Crystal record: NaAg3HfTe4 (P-43m)

NaAg3HfTe4 was modelled from NaAg3TiTe4 (P-43m; itself a constructed crystal) by replacing Ti by Hf.

The geometry is from r2SCAN (VASP, 500 eV cutoff) under symmetry constraints. Single-point runs followed with the hybrid HSE06 (VASP). Values from PBEsol (VASP) follow a separate relaxation.

Computing times, on virtual CPUs of a shared Intel Xeon server
Method | k-points | One run
r2SCAN (VASP) | 5×5×5 | not given
r2SCAN (GPAW) | 5×5×5 | 8 min on 8 CPUs
PBEsol (VASP) | 5×5×5 | not given
MS2 (GPAW) | 5×5×5 | 3.2 min on 2 CPUs
TASK (GPAW) | 5×5×5 | 1.9 min on 2 CPUs
sX-LDA (VASP) | 3×3×3 | not given
HSE06 (VASP) | 6×6×6 | not given
One run is the wall time to compute the 9-atom cell from scratch, at fixed geometry with those k-points, plus any analysis of its bands, orbitals and charges, which differs between methods. HSE06 (VASP) takes its exact exchange from every second k-point along each axis.

Spin-orbit coupling is left out of the properties listed below, though the crystal holds Te.

The crystal is cubic (P-43m). Its primitive cell in JSON:
{"lattice_angstrom": [[6.6413, 0.0, 0.0], [0.0, 6.6413, 0.0], [0.0, 0.0, 6.6413]], "species": ["Na", "Hf", "Ag", "Ag", "Ag", "Te", "Te", "Te", "Te"], "fractional": [[0.0, 0.0, 0.0], [0.5, 0.5, 0.5], [0.0, 0.5, 0.5], [0.5, 0.0, 0.5], [0.5, 0.5, 0.0], [0.2626, 0.2626, 0.2626], [0.2626, 0.7374, 0.7374], [0.7374, 0.7374, 0.2626], [0.7374, 0.2626, 0.7374]]}

Na has 4 Te at 3.02 Å.

At 0 K, the machine-learned potential SevenNet-l3i5 finds no imaginary vibration in a supercell of 72 atoms.

Property | r2SCAN | HSE06 | PBEsol
Band gap (eV) | 2.01 | 2.46 | 1.57
Formation energy (eV/atom) | −0.587 | n/a | −0.437
Volume per atom (Å³) | 32.55 | n/a | 31.24
Harmonic-mean electron mass (m_e) | 2.491 | n/a | 0.567
Harmonic-mean hole mass (m_e) | 0.51 | n/a | 0.46

In r2SCAN the gap is indirect; the valence edge is mainly Te p and Ag d; the conduction edge is mainly Ag s and Te s.